Relaxed structures: La on ZnTe(110)

The contact is strained to fit the semiconductor's face, in one or more orientations, and the learned potential PET-MAD chose the terminations. DFT then relaxed each cell, with the semiconductor's middle held.

A periodic cell with two interfaces (La21Te32Zn25), relaxed in r2SCAN:
78
Lattice="0 6.1147 0 -8.6474 0 0 2.1402 -0.8003 44.645" pbc="T T T"
Zn -4.324 0 1.081
Zn 0 0 1.081
Te -6.486 1.529 1.081
Te -2.162 1.529 1.081
Zn -6.486 3.057 3.243
Zn -2.162 3.057 3.243
Te -4.324 4.586 3.243
Te 0 4.586 3.243
Zn -4.324 0 5.405
Zn 0 0 5.405
Te -6.486 1.529 5.405
Te -2.162 1.529 5.405
Zn -6.424 3.088 7.521
Te -0.004 4.526 7.487
Zn -2.215 3.049 7.574
Te -4.315 4.631 7.657
Zn -0.067 -0.005 9.513
Te -6.455 1.471 9.64
Te -2.063 1.658 9.779
Zn -4.734 5.401 10.243
Te -0.211 5.085 11.919
La -4.263 2.114 11.984
La 0.464 2.098 12.342
Zn -5.956 4.628 12.352
Te -2.017 1.672 14.263
Te -5.884 0.635 14.365
La -2.682 4.786 14.395
Zn -5.628 3.55 14.617
Te 0.327 4.108 15.57
La 0.348 1.104 16.557
La -4.028 1.923 16.739
Te -2.955 5.057 17.689
La -6.12 4.275 17.846
Te 0.163 2.604 19.565
La -5.651 0.758 19.897
La -0.716 5.688 20.118
La -3.169 3.259 20.563
La -6.245 4.002 21.779
La -3.416 0.155 22.658
La -0.301 2.329 22.936
La -0.911 5.461 24.102
La -3.355 2.883 24.417
La -6.261 0.805 24.857
Te -6.7 3.869 25.022
Te -0.082 0.781 27.047
Te -4.173 1.111 27.207
La -0.166 3.832 27.53
La -4.444 4.166 27.451
La -6.496 1.19 29.599
La -2.129 1.019 29.657
Te -6.611 4.29 29.747
Te -2.364 4.104 29.948
Zn -0.048 2.742 31.092
Zn 0.055 0.228 31.829
Te -4.241 1.061 32.11
La -4.712 4.122 32.28
Zn 1.245 2.177 33.053
Zn -0.385 4.219 33.112
Zn 1.136 -0.021 34.088
La -1.864 1.045 34.28
Te -2.457 4.078 34.79
Te -6.484 3.871 34.946
Te -0.022 0.76 37.021
Te -4.312 0.89 36.954
Zn -6.418 5.431 37.184
Zn -2.242 5.425 37.25
Zn -4.345 2.257 39.24
Zn -0.022 2.257 39.24
Te -6.507 3.786 39.24
Te -2.184 3.786 39.24
Te -4.345 0.728 41.402
Te -0.022 0.728 41.402
Zn -6.507 5.314 41.402
Zn -2.184 5.314 41.402
Zn -4.345 2.257 43.564
Zn -0.022 2.257 43.564
Te -6.507 3.786 43.564
Te -2.184 3.786 43.564
